Relaxed surfaces of TiFe6Ta6 (R-3m)

Miller indices refer to the conventional cell with roughly a = 4.9 Å, c = 27.4 Å. A slab's termination, or an adsorbate's site, needn't be the most stable one. Unless it was free, the lattice is the bulk crystal's, which may come from another functional.

A (0001) slab (12 Fe, 12 Ta and 2 Ti atoms, net moment 1.1 μB), relaxed in r2SCAN with the first 12 atoms held:
26
Lattice="4.9034 0 0 -2.4517 4.2464 0 0 0 31.4432" pbc="T T F"
Ta 0 0 12.439
Ta 2.452 1.415 12.434
Ta 0 2.831 13.731
Fe 1.242 0.717 14.903
Fe 3.661 0.717 14.903
Fe 2.452 2.812 14.903
Ta 0 2.831 16.54
Ti 0 0 16.982
Ta 2.452 1.415 17.423
Fe 0 1.434 19.06
Fe -1.21 3.529 19.06
Fe 1.21 3.529 19.06
Ti 2.452 1.415 7.645
Ta 0 0 7.72
Ta 0 2.831 8.427
Fe 1.226 0.708 9.967
Fe 3.678 0.708 9.967
Fe 2.452 2.831 9.967
Ta 0 2.831 11.148
Ta 2.452 1.415 20.217
Ta 0 0 21.492
Ta 0 2.831 21.49
Ta 2.452 1.415 22.882
Fe 0 1.415 23.859
Fe -1.226 3.539 23.859
Fe 1.226 3.539 23.859

A (10-11) slab (18 Fe, 18 Ta and 3 Ti atoms, net moment 0.6 μB), relaxed in r2SCAN with the first 13 atoms held:
39
Lattice="4.9034 0 0 -2.4517 9.1999 0 0 0 26.7201" pbc="T T F"
Ta 0 8.982 11.646
Fe 2.452 7.367 11.916
Ta 0 6.206 12.078
Ta 0 3.647 12.477
Fe 2.452 2.487 12.638
Ta 0 0.872 12.909
Ta 2.452 5.142 13.676
Fe -1.242 7.689 13.987
Fe 1.242 7.689 13.987
Ti 2.452 0.653 14.375
Fe 1.21 2.818 14.764
Fe 3.694 2.818 14.764
Ta 0 5.365 15.074
Fe 0 6.877 7.712
Ta 2.452 8.29 7.656
Ta 2.452 5.604 7.987
Fe 0 1.779 8.378
Ta 2.452 3.005 8.39
Ta 2.452 0.192 8.791
Ta 0 4.474 9.348
Fe -1.215 7.035 9.806
Fe 1.215 7.035 9.806
Ti 0 0.018 10.222
Fe 1.244 2.187 10.559
Fe 3.659 2.187 10.559
Ta 2.452 4.724 10.854
Ta 0 0.498 15.912
Fe 0 8.027 16.084
Ta 2.452 6.871 16.232
Ta 2.452 4.275 16.649
Fe 0 3.092 16.875
Ta 2.452 1.473 17.241
Ta 0 5.846 17.801
Fe -1.248 8.349 18.149
Fe 1.248 8.349 18.149
Ti 0 1.325 18.814
Fe 1.233 3.642 18.914
Fe 3.671 3.642 18.914
Ta 2.452 6.072 19.036

A (01-12) slab (36 Fe, 36 Ta and 6 Ti atoms), relaxed in r2SCAN:
78
Lattice="9.521 0 0 0 9.8068 0 0 0 27.0632" pbc="T T F"
Ti 0.213 0.004 7.408
Ta 5.889 2.47 8.111
Ta 5.893 7.338 8.111
Fe 7.207 0 8.245
Fe 7.261 4.903 8.185
Ta 8.731 2.412 8.723
Fe 1.795 3.697 8.73
Fe 1.796 6.108 8.731
Ta 8.734 7.394 8.72
Fe 1.832 1.207 8.756
Fe 1.833 8.599 8.756
Ta 4.402 0.001 8.894
Ta 4.347 4.903 8.9
Fe 6.505 1.21 10.22
Ta 3.913 2.444 10.177
Fe 6.489 3.69 10.197
Ta 9.085 4.902 10.218
Fe 6.487 6.115 10.195
Ta 3.912 7.363 10.176
Fe 6.503 8.597 10.219
Ta 9.108 0 10.259
Fe 1.147 2.458 10.736
Fe 1.146 7.349 10.734
Ta 2.256 0 11.141
Ta 2.244 4.904 11.12
Ti 8.248 2.458 11.495
Ti 8.246 7.348 11.488
Ta 4.743 0.001 11.901
Ta 4.738 4.902 11.899
Fe 5.838 2.454 12.269
Fe 5.837 7.353 12.265
Ta 7.44 0.002 12.736
Ta 7.433 4.901 12.713
Fe 0.5 1.211 12.803
Fe 0.5 3.699 12.797
Fe 0.498 6.108 12.794
Ta 3.057 7.355 12.85
Fe 0.497 8.597 12.8
Ta 3.065 2.452 12.852
Ta 2.676 0 14.214
Ta 2.668 4.904 14.212
Fe 5.235 1.247 14.27
Ta 7.821 2.454 14.35
Fe 5.233 3.657 14.266
Fe 5.233 6.145 14.26
Ta 7.814 7.353 14.328
Fe 5.236 8.565 14.263
Fe 9.417 0.002 14.799
Fe 9.415 4.902 14.794
Ta 0.995 2.453 15.164
Ta 0.99 7.354 15.162
Ti 7.008 0.007 15.576
Ti 7.006 4.898 15.569
Ta 3.489 2.452 15.943
Ta 3.477 7.355 15.922
Fe 4.587 0.006 16.329
Fe 4.586 4.898 16.327
Ta 6.169 2.453 16.845
Fe 8.749 6.145 16.843
Ta 6.146 7.355 16.804
Fe 8.751 8.565 16.844
Fe 8.767 1.24 16.868
Fe 8.765 3.665 16.866
Ta 1.82 4.911 16.886
Ta 1.821 9.799 16.888
Ta 1.386 2.452 18.164
Ta 1.331 7.354 18.17
Fe 3.937 1.247 18.332
Fe 3.938 3.658 18.333
Ta 6.523 4.944 18.341
Fe 3.901 6.148 18.307
Fe 3.9 8.563 18.307
Ta 6.52 9.768 18.343
Fe 8.047 7.354 18.819
Fe 7.993 2.453 18.879
Ta 9.361 0.017 18.952
Ta 9.364 4.885 18.953
Ti 5.519 7.353 19.655

A (11-20) slab (30 Fe, 30 Ta and 5 Ti atoms), relaxed in r2SCAN:
65
Lattice="8.4929 0 0 2.831 9.0904 0 0 0 27.1261" pbc="T T F"
Fe 7.932 1.875 7.543
Fe 3.398 7.207 7.544
Ti 4.248 0.001 8.452
Fe 5.718 2.14 8.701
Fe 5.606 6.952 8.703
Ta 1.374 0.37 8.752
Ta 1.446 3.227 8.804
Ta 7.08 4.5 8.764
Ta 4.243 4.59 8.763
Ta 9.876 5.865 8.806
Ta 9.951 8.719 8.752
Fe 3.559 2.042 9.794
Fe 7.764 7.049 9.794
Fe 7.795 2.105 9.898
Fe 3.529 6.985 9.901
Ta 5.631 0.421 11.053
Fe 1.456 2.074 11.117
Ta 5.644 3.244 11.139
Ta 2.853 4.542 11.119
Ta 8.47 4.547 11.119
Ta 5.679 5.846 11.14
Fe 9.868 7.016 11.118
Ta 5.692 8.669 11.053
Ti 0 0 11.151
Fe 3.538 2.073 12.319
Fe 7.786 7.017 12.319
Fe 7.775 2.082 12.365
Fe 3.549 7.009 12.365
Ti 4.246 0 13.563
Ta 1.431 0.427 13.563
Fe 5.687 2.051 13.563
Ta 1.419 3.243 13.563
Ta 4.255 4.529 13.563
Ta 7.069 4.561 13.563
Ta 9.905 5.847 13.563
Fe 5.637 7.038 13.563
Ta 9.892 8.662 13.563
Fe 3.538 2.073 14.807
Fe 7.775 2.082 14.761
Fe 3.549 7.009 14.761
Fe 7.786 7.017 14.807
Ti 0 0 15.975
Fe 1.456 2.074 16.009
Ta 5.644 3.244 15.987
Ta 2.853 4.542 16.007
Ta 8.47 4.547 16.007
Ta 5.679 5.846 15.986
Fe 9.868 7.016 16.008
Ta 5.631 0.421 16.073
Ta 5.692 8.669 16.073
Fe 7.795 2.105 17.228
Fe 3.529 6.985 17.226
Fe 3.559 2.042 17.332
Fe 7.764 7.049 17.333
Ta 1.446 3.227 18.322
Ta 9.876 5.865 18.321
Ta 1.374 0.37 18.374
Fe 5.718 2.14 18.425
Ta 7.08 4.5 18.363
Ta 4.243 4.59 18.363
Fe 5.606 6.952 18.423
Ta 9.951 8.719 18.374
Ti 4.248 0.001 18.675
Fe 7.932 1.875 19.583
Fe 3.398 7.207 19.582

A (1 0 -1 10) slab (30 Fe, 30 Ta and 5 Ti atoms, net moment 1 μB), relaxed in r2SCAN with the first 21 atoms held:
65
Lattice="4.9034 0 0 0 16.8224 0 0 0 26.1439" pbc="T T F"
Ta 2.452 6.194 10.903
Fe 1.21 1.846 11.106
Fe 3.694 1.846 11.106
Ta 0 14.368 11.272
Fe 2.452 10.636 11.81
Ti 0 7.146 12.039
Fe 2.452 3.657 12.269
Ta 0 16.747 12.806
Fe 1.21 12.446 12.972
Fe 3.694 12.446 12.972
Ta 2.452 14.858 13.129
Ta 0 3.008 13.245
Ta 2.452 8.099 13.175
Ta 0 9.767 13.198
Fe 1.242 5.419 13.401
Fe 3.661 5.419 13.401
Ta 2.452 1.118 13.567
Fe 0 14.209 14.105
Ti 2.452 10.719 14.334
Fe 0 7.23 14.563
Ta 2.452 3.498 15.101
Ti 0 16.767 7.455
Fe 2.452 13.137 7.766
Ta 0 9.619 8.409
Fe 1.215 5.352 8.484
Fe 3.689 5.352 8.484
Ta 2.452 7.883 8.532
Ta 0 12.701 8.577
Ta 2.452 0.832 8.709
Ta 0 2.51 8.683
Fe 1.24 15.075 8.827
Fe 3.664 15.075 8.827
Ta 2.452 10.786 9.056
Fe 0 7.156 9.492
Ti 2.452 3.515 9.616
Fe 0 0.064 9.974
Ta 2.452 13.145 10.524
Fe 1.25 8.876 10.711
Fe 3.654 8.876 10.711
Ta 0 4.503 10.836
Ta 0 11.32 10.836
Ta 2.452 16.259 10.982
Fe 1.237 16.035 15.262
Fe 3.666 16.035 15.262
Ta 0 1.597 15.401
Ta 2.452 6.555 15.528
Ta 0 11.663 15.497
Ta 2.452 13.365 15.521
Fe 1.201 8.993 15.663
Fe 3.702 8.993 15.663
Ta 0 4.72 15.848
Fe 2.452 0.969 16.504
Ti 0 14.385 16.754
Fe 2.452 10.704 16.888
Ta 0 7.096 17.304
Fe 1.196 2.8 17.536
Fe 3.708 2.8 17.536
Ta 2.452 15.305 17.604
Ta 0 0.237 17.651
Ta 2.452 5.185 17.767
Ta 0 9.992 17.857
Fe 1.236 12.521 17.889
Fe 3.667 12.521 17.889
Ta 2.452 8.234 17.972
Fe 0 4.708 18.619

A (0 1 -1 11) slab (30 Fe, 30 Ta and 5 Ti atoms), relaxed in r2SCAN:
65
Lattice="4.9034 0 0 2.4517 18.0297 0 0 0 25.6018" pbc="T T F"
Fe 2.452 12.828 7.608
Ti 4.903 6.605 8.304
Ta 2.452 8.197 8.407
Ta 4.903 13.266 8.448
Ta 4.903 16.361 8.351
Ta 4.903 0.102 8.539
Fe 1.189 2.713 8.53
Fe 3.714 2.713 8.53
Fe 3.653 10.847 8.572
Fe 6.154 10.847 8.572
Ta 2.452 5.313 8.983
Ta 2.452 15.196 8.987
Fe 2.452 0.77 9.469
Fe 4.903 8.958 9.51
Ta 4.903 4.541 10.347
Ta 2.452 12.731 10.321
Ti 2.452 3.022 10.641
Fe 1.223 7.133 10.644
Fe 3.681 7.133 10.644
Ta 2.452 9.565 10.646
Ta 4.903 14.554 10.735
Fe 3.691 17.027 10.661
Fe 6.116 17.027 10.661
Ta 4.903 1.603 10.974
Ta 4.903 11.473 11.02
Fe 2.452 5.349 11.738
Fe 2.452 15.144 11.758
Ta 2.452 0.817 12.437
Ta 4.903 8.998 12.429
Fe 1.213 3.476 12.797
Fe 3.691 3.476 12.797
Ta 4.903 5.913 12.761
Ta 2.452 10.891 12.841
Fe 3.665 13.329 12.805
Fe 6.142 13.329 12.805
Ti 2.452 17.417 12.801
Ta 2.452 7.806 13.172
Ta 4.903 15.988 13.166
Fe 4.903 1.66 13.844
Fe 4.903 11.455 13.864
Ta 2.452 5.331 14.582
Ta 2.452 15.202 14.629
Ta 2.452 2.25 14.868
Fe 3.691 17.807 14.942
Fe 6.116 17.807 14.942
Ta 4.903 7.239 14.957
Fe 3.674 9.671 14.958
Fe 6.132 9.671 14.958
Ti 4.903 13.782 14.961
Ta 4.903 4.074 15.282
Ta 2.452 12.264 15.254
Fe 2.452 7.847 16.092
Fe 4.903 16.035 16.135
Ta 4.903 1.608 16.615
Ta 4.903 11.491 16.618
Fe 1.201 5.957 17.03
Fe 3.702 5.957 17.03
Fe 3.641 14.092 17.073
Fe 6.166 14.092 17.073
Ta 2.452 16.703 17.064
Ta 2.452 3.538 17.155
Ta 4.903 8.607 17.194
Ta 2.452 0.444 17.251
Ti 2.452 10.2 17.298
Fe 4.903 3.977 17.994

A (01-15) slab (24 Fe, 24 Ta and 4 Ti atoms), relaxed in r2SCAN:
52
Lattice="4.9034 0 0 2.4517 11.5206 0 0 0 27.9676" pbc="T T F"
Fe 1.183 5.07 7.57
Fe 3.72 5.07 7.57
Ta 4.903 2.511 8.271
Ta 2.452 8.95 8.282
Ti 2.452 1.008 8.645
Ta 4.903 7.319 8.568
Fe 4.903 10.068 8.936
Fe 2.452 3.599 9.063
Ta 2.452 6.433 9.614
Ta 2.452 11.454 9.744
Ta 4.903 4.521 9.926
Fe 3.686 8.796 10.514
Fe 6.121 8.796 10.514
Fe 1.229 2.235 10.728
Fe 3.674 2.235 10.728
Ta 4.903 11.252 11.373
Ta 4.903 6.549 11.498
Ta 2.452 4.629 11.764
Fe 2.452 7.47 12.214
Ti 2.452 10.022 12.274
Fe 4.903 1.009 12.426
Ta 4.903 3.783 12.877
Ta 2.452 1.916 13.154
Ta 4.903 8.81 13.164
Fe 3.66 6.171 13.857
Fe 6.147 6.171 13.857
Fe 3.696 11.216 14.109
Fe 6.111 11.216 14.109
Ta 2.452 3.95 14.812
Ta 2.452 8.577 14.803
Ta 4.903 2.084 15.09
Fe 4.903 4.857 15.541
Ti 4.903 7.364 15.693
Fe 4.903 9.917 15.753
Ta 2.452 1.237 16.203
Ta 2.452 10.838 16.468
Ta 2.452 6.134 16.594
Fe 1.229 3.631 17.239
Fe 3.674 3.631 17.239
Fe 3.669 8.591 17.453
Fe 6.138 8.591 17.453
Ta 4.903 1.344 18.04
Ta 4.903 5.932 18.223
Ta 4.903 10.954 18.353
Fe 2.452 2.266 18.904
Fe 2.452 7.318 19.031
Ti 2.452 4.857 19.322
Ta 2.452 10.068 19.398
Ta 4.903 3.354 19.696
Ta 4.903 8.437 19.685
Fe 1.183 0.795 20.397
Fe 3.721 0.795 20.397

A (11-26) slab (30 Fe, 30 Ta and 5 Ti atoms, net moment 0.7 μB), relaxed in r2SCAN with the first 25 atoms held:
65
Lattice="8.4929 0 0 2.831 10.3285 0 0 0 25.3167" pbc="T T F"
Fe 6.36 5.749 10.701
Fe 2.114 5.764 10.672
Ti 2.831 3.345 10.779
Ta 7.077 8.507 10.778
Ta 9.908 8.511 10.78
Fe 3.548 0.926 10.885
Fe 7.795 0.941 10.856
Ta 8.493 3.733 10.988
Ta 4.246 9.649 11.393
Fe 4.265 5.175 11.766
Fe 5.643 0.351 11.95
Ta 8.493 6.206 12.322
Ta 1.415 1.793 12.727
Fe 6.36 4.6 12.83
Ti 7.077 2.181 12.936
Fe 2.114 4.585 12.859
Ta 2.831 7.343 12.935
Ta 5.662 7.347 12.938
Fe 6.379 10.106 13.014
Fe 10.625 10.09 13.043
Ta 4.246 2.569 13.146
Ta 8.493 8.485 13.551
Fe 8.512 4.011 13.923
Fe 4.228 9.516 14.107
Ta 4.246 5.042 14.48
Fe 4.244 7.593 7.528
Fe 5.584 2.672 7.769
Ta 8.48 8.316 8.19
Ti 7.114 4.663 8.455
Fe 2.178 6.871 8.542
Ta 1.438 4.131 8.583
Fe 6.266 7.069 8.598
Fe 3.508 2.136 8.697
Ta 2.811 9.678 8.714
Ta 5.664 9.678 8.707
Fe 7.788 2.17 8.754
Ta 4.239 4.896 8.839
Ta 5.654 0.444 9.248
Fe 8.519 6.316 9.6
Fe 1.395 1.495 9.709
Ta 4.236 7.355 10.198
Ta 5.674 3.018 10.541
Ta 5.691 0.595 14.916
Fe 2.093 3.422 14.996
Fe 6.342 3.404 15.021
Ti 2.845 1.03 15.069
Ta 7.065 6.162 15.092
Ta 9.922 6.17 15.077
Fe 6.386 8.914 15.177
Fe 10.626 8.958 15.214
Ta 8.491 1.37 15.34
Ta 4.251 7.297 15.707
Fe 4.228 2.844 16.179
Fe 8.496 8.4 16.272
Ta 8.483 3.958 16.577
Ta 4.335 9.739 16.892
Fe 6.323 2.163 17.037
Ta 2.778 4.926 17.126
Ta 5.683 4.963 17.113
Fe 2.043 2.142 17.196
Ta 4.247 0.228 17.278
Fe 6.295 7.814 17.34
Fe 2.302 7.608 17.354
Ti 9.965 10.062 17.441
Ta 8.527 6.408 17.639

A (01-18) slab (24 Fe, 24 Ta and 4 Ti atoms, net moment 1.8 μB), relaxed in r2SCAN with the first 21 atoms held:
52
Lattice="4.9034 0 0 0 14.5212 0 0 0 24.9912" pbc="T T F"
Ta 2.452 14.054 10.451
Ta 0 1.448 10.576
Ta 2.452 11.037 11.215
Ta 0 12.953 11.34
Fe 2.452 2.167 11.501
Fe 1.242 8.64 11.636
Fe 3.661 8.64 11.636
Ta 0 5.967 11.683
Ti 2.452 4.587 12.225
Fe 1.242 0.533 12.813
Fe 3.661 0.533 12.813
Ta 0 3.207 12.767
Fe 2.452 7.007 12.948
Ta 0 10.742 13.109
Ta 2.452 12.658 13.234
Ta 0 7.726 13.873
Ta 2.452 9.641 13.999
Fe 0 13.377 14.16
Ta 2.452 2.655 14.341
Fe 1.21 5.329 14.295
Fe 3.694 5.329 14.295
Fe 1.259 7.243 7.55
Fe 3.644 7.243 7.55
Ta 0 9.875 7.741
Fe 2.452 13.778 7.748
Ta 2.452 4.669 7.908
Ta 0 2.896 7.985
Ta 0 14.318 8.518
Ta 2.452 1.798 8.77
Fe 0 5.46 8.751
Fe 1.229 11.934 8.924
Fe 3.675 11.934 8.924
Ta 2.452 9.313 9.044
Ti 0 7.867 9.587
Ta 2.452 6.508 10.11
Fe 1.215 3.879 10.167
Fe 3.688 3.879 10.167
Fe 0 10.334 10.305
Ti 0 1.33 14.866
Ta 2.452 14.383 15.412
Fe 1.207 11.733 15.51
Fe 3.696 11.733 15.51
Fe 0 3.738 15.698
Ta 2.452 7.374 15.68
Ta 0 9.392 15.966
Ta 2.452 4.519 16.534
Ta 0 6.292 16.485
Fe 2.452 9.861 16.706
Ta 0 13.886 16.785
Fe 1.261 1.961 16.904
Fe 3.642 1.961 16.904
Ti 2.452 12.418 17.473

A (20-25) slab (36 Fe, 36 Ta and 6 Ti atoms), relaxed in r2SCAN:
78
Lattice="4.9034 0 0 -2.4517 19.5097 0 0 0 25.8322" pbc="T T F"
Ta 0 1.179 7.7
Ti 0 7.284 7.747
Ta 0 16.556 7.693
Ta 2.452 12.075 7.839
Fe 1.223 9.616 7.919
Fe 3.681 9.616 7.919
Fe 0 19.35 7.884
Fe 2.452 15.125 7.972
Fe 1.234 5.014 8.084
Fe 3.67 5.014 8.084
Ta 2.452 2.595 8.443
Ta 0 13.995 8.527
Ta 2.452 17.877 8.592
Ta 2.452 7.508 9.284
Ta 0 11.566 9.437
Ta 0 3.157 9.722
Fe 2.452 10.419 9.809
Fe 1.205 0.638 9.938
Fe 3.698 0.638 9.938
Fe 0 6.032 9.972
Fe -1.242 15.792 10.048
Fe 1.242 15.792 10.048
Ti 0 17.985 10.039
Ta 2.452 13.245 10.247
Ta 0 8.809 10.315
Ta 2.452 4.928 10.453
Ta 2.452 2.51 11.475
Ta 2.452 18.091 11.501
Ta 0 13.76 11.584
Ti 2.452 8.971 11.814
Fe -1.208 11.179 11.807
Fe 1.208 11.179 11.807
Fe 0 1.401 11.904
Fe 1.212 6.78 11.94
Fe 3.692 6.78 11.94
Fe 0 16.544 12.077
Ta 0 4.226 12.269
Ta 2.452 15.46 12.458
Ta 0 19.405 12.524
Ta 0 9.089 13.307
Ta 2.452 13.034 13.373
Ta 2.452 4.758 13.562
Fe 0 11.95 13.754
Fe 1.24 2.204 13.891
Fe 3.663 2.204 13.891
Fe 2.452 7.583 13.927
Ti 0 0.014 14.017
Fe -1.208 17.315 14.024
Fe 1.208 17.315 14.024
Ta 0 14.734 14.247
Ta 2.452 10.403 14.331
Ta 0 6.474 14.356
Ta 0 4.057 15.378
Ta 2.452 0.175 15.516
Ta 2.452 15.249 15.584
Ti 0 10.509 15.792
Fe -1.242 12.702 15.783
Fe 1.242 12.702 15.783
Fe 2.452 2.952 15.859
Fe 1.246 8.346 15.893
Fe 3.657 8.346 15.893
Fe 2.452 18.075 16.022
Ta 2.452 5.827 16.109
Ta 0 16.928 16.394
Ta 0 1.476 16.547
Ta 2.452 10.617 17.24
Ta 0 14.499 17.304
Ta 0 6.389 17.388
Fe 1.218 3.971 17.747
Fe 3.685 3.971 17.747
Fe 0 9.144 17.947
Fe 2.452 13.37 17.859
Fe -1.222 18.878 17.912
Fe 1.222 18.878 17.912
Ta 2.452 16.419 17.992
Ti 2.452 1.701 18.084
Ta 2.452 7.805 18.131
Ta 0 11.938 18.138
